Relaxed point defects in Ca4AgZn3 (Pmm2)

Each is one defect in a periodic cell, named by the atoms that it adds and removes. Nearby atoms may have rearranged, and its site needn't be the most stable one. Unless it was free, the lattice is the bulk crystal's, which may come from another functional.

One Ca vacancy (Ag6Ca23Zn18), relaxed in r2SCAN:
47
Lattice="-4.2506 8.8344 0 0 -4.4172 -11.2462 -8.5012 -4.4172 11.2462" pbc="T T T"
Zn -2.101 -4.413 -8.955
Zn -2.11 -0.033 -8.91
Ca -4.288 2.199 -7.966
Ca -6.399 -0.003 -5.622
Ca -2.101 -0.003 -5.626
Ca -6.366 4.415 -5.621
Zn -4.246 -2.2 -4.771
Zn -8.526 2.212 -4.752
Zn -4.241 2.206 -4.731
Zn -4.208 6.614 -4.684
Ag -4.249 -4.409 -3.271
Ag -8.504 0.007 -3.256
Ag -4.253 -0.004 -3.27
Ag -4.259 4.407 -3.256
Ca -6.388 -6.565 -2.366
Ca -6.342 -2.198 -2.376
Ca -2.159 -2.213 -2.376
Ca -2.106 2.149 -2.369
Ca -6.388 2.209 -2.361
Ca -8.547 -4.351 -0.025
Ca -4.26 -4.41 0.012
Ca -8.556 -0.048 -0.018
Ca -4.249 0.001 0.012
Ca -4.199 4.46 -0.016
Zn -6.392 -2.198 0.926
Zn -10.648 2.212 0.909
Zn -6.386 2.208 0.929
Zn -2.085 2.203 0.913
Zn -6.357 6.619 0.931
Zn -10.621 -2.215 1.167
Zn -6.398 -4.419 2.293
Zn -10.635 0.028 2.331
Zn -6.394 0.014 2.298
Zn -6.373 4.409 2.296
Ca -8.483 -6.629 3.247
Ca -4.257 -2.206 3.238
Ca -8.526 2.218 3.241
Ca -4.239 2.205 3.225
Ca -8.452 -2.205 3.283
Ca -10.623 -0.003 5.635
Ca -6.385 0.026 5.624
Ca -10.625 4.406 5.641
Zn -8.483 -2.205 6.516
Zn -8.538 2.218 6.556
Ag -8.501 -4.428 7.982
Ag -8.506 0.014 7.986
Ca -12.698 4.351 11.219

One Ag vacancy (Ag5Ca24Zn18), relaxed in r2SCAN:
47
Lattice="-4.2506 8.8344 0 0 -4.4172 -11.2462 -8.5012 -4.4172 11.2462" pbc="T T T"
Zn -2.12 -4.417 -8.936
Zn -2.118 -0.003 -8.91
Ca -4.251 2.212 -7.99
Ca -6.384 -0.009 -5.611
Ca -2.124 -0.001 -5.612
Ca -6.33 4.423 -5.612
Zn -4.24 6.628 -4.758
Zn -4.23 -2.206 -4.733
Zn -8.479 2.219 -4.739
Zn -4.255 2.209 -4.742
Ag -4.236 -4.412 -3.254
Ag -8.505 0.001 -3.248
Ag -4.251 0.02 -3.242
Ca -6.376 -6.622 -2.369
Ca -6.377 -2.211 -2.368
Ca -2.117 -2.216 -2.376
Ca -6.376 2.217 -2.371
Ca -2.128 2.211 -2.372
Ca -8.506 -4.415 0.013
Ca -8.506 -0.002 0.011
Ca -4.251 0.006 0.012
Ca -8.498 4.419 0.016
Ca -4.249 8.826 0.003
Ca -4.251 4.411 0.099
Zn -10.631 -2.215 0.933
Zn -10.627 2.208 0.941
Zn -6.372 2.206 0.942
Zn -2.122 2.208 0.934
Zn -6.369 6.622 0.932
Zn -6.376 -2.204 0.952
Zn -6.377 -4.416 2.319
Zn -10.633 -0.004 2.314
Zn -6.378 0.004 2.319
Zn -6.386 4.417 2.336
Ca -8.498 -6.63 3.246
Ca -8.508 -2.204 3.258
Ca -4.24 -2.198 3.253
Ca -8.511 2.2 3.256
Ca -4.242 2.202 3.267
Ca -10.67 -0.003 5.635
Ca -6.376 0.001 5.619
Ca -10.617 4.426 5.625
Zn -8.517 -2.209 6.512
Zn -8.526 2.203 6.508
Ag -8.5 -4.438 8
Ag -8.517 -0.004 7.991
Ca -10.633 2.198 8.872

One Zn vacancy (Ag6Ca24Zn17), relaxed in r2SCAN:
47
Lattice="-4.2506 8.8344 0 0 -4.4172 -11.2462 -8.5012 -4.4172 11.2462" pbc="T T T"
Ca -4.25 4.417 -11.24
Zn -2.117 -4.41 -8.921
Zn -2.125 -0.003 -8.923
Ca -4.248 2.213 -7.991
Ca -6.377 -0.003 -5.626
Ca -2.113 -0.002 -5.622
Ca -6.364 4.42 -5.619
Zn -4.24 -2.206 -4.752
Zn -4.247 2.213 -4.765
Zn -8.495 2.212 -4.747
Ag -4.228 -4.41 -3.26
Ag -8.528 -0.007 -3.262
Ag -4.233 -0.004 -3.268
Ag -4.267 4.39 -3.233
Ca -6.378 -6.618 -2.384
Ca -6.379 -2.21 -2.378
Ca -2.08 -2.207 -2.384
Ca -6.378 2.2 -2.374
Ca -2.127 2.207 -2.385
Ca -8.51 -4.408 -0.007
Ca -4.242 -4.408 0.002
Ca -8.512 -0.009 0
Ca -4.244 -0.008 0.003
Ca -4.254 4.416 0.015
Zn -10.633 -2.211 0.941
Zn -6.373 -2.211 0.934
Zn -10.613 2.209 0.92
Zn -6.377 2.205 0.938
Zn -2.133 2.21 0.919
Zn -6.365 6.628 0.947
Zn -6.379 -4.413 2.314
Zn -10.632 0.006 2.322
Zn -6.377 -0.003 2.304
Zn -6.376 4.416 2.316
Ca -8.5 -6.621 3.158
Ca -8.501 -2.212 3.241
Ca -4.246 -2.206 3.248
Ca -8.506 2.207 3.247
Ca -4.245 2.207 3.247
Ca -6.383 -4.417 5.622
Ca -10.642 0.006 5.628
Ca -6.371 0.003 5.618
Zn -8.499 -2.213 6.476
Zn -8.517 2.206 6.497
Ag -8.499 -4.394 8.001
Ag -8.525 0 7.973
Ca -10.68 2.203 8.858
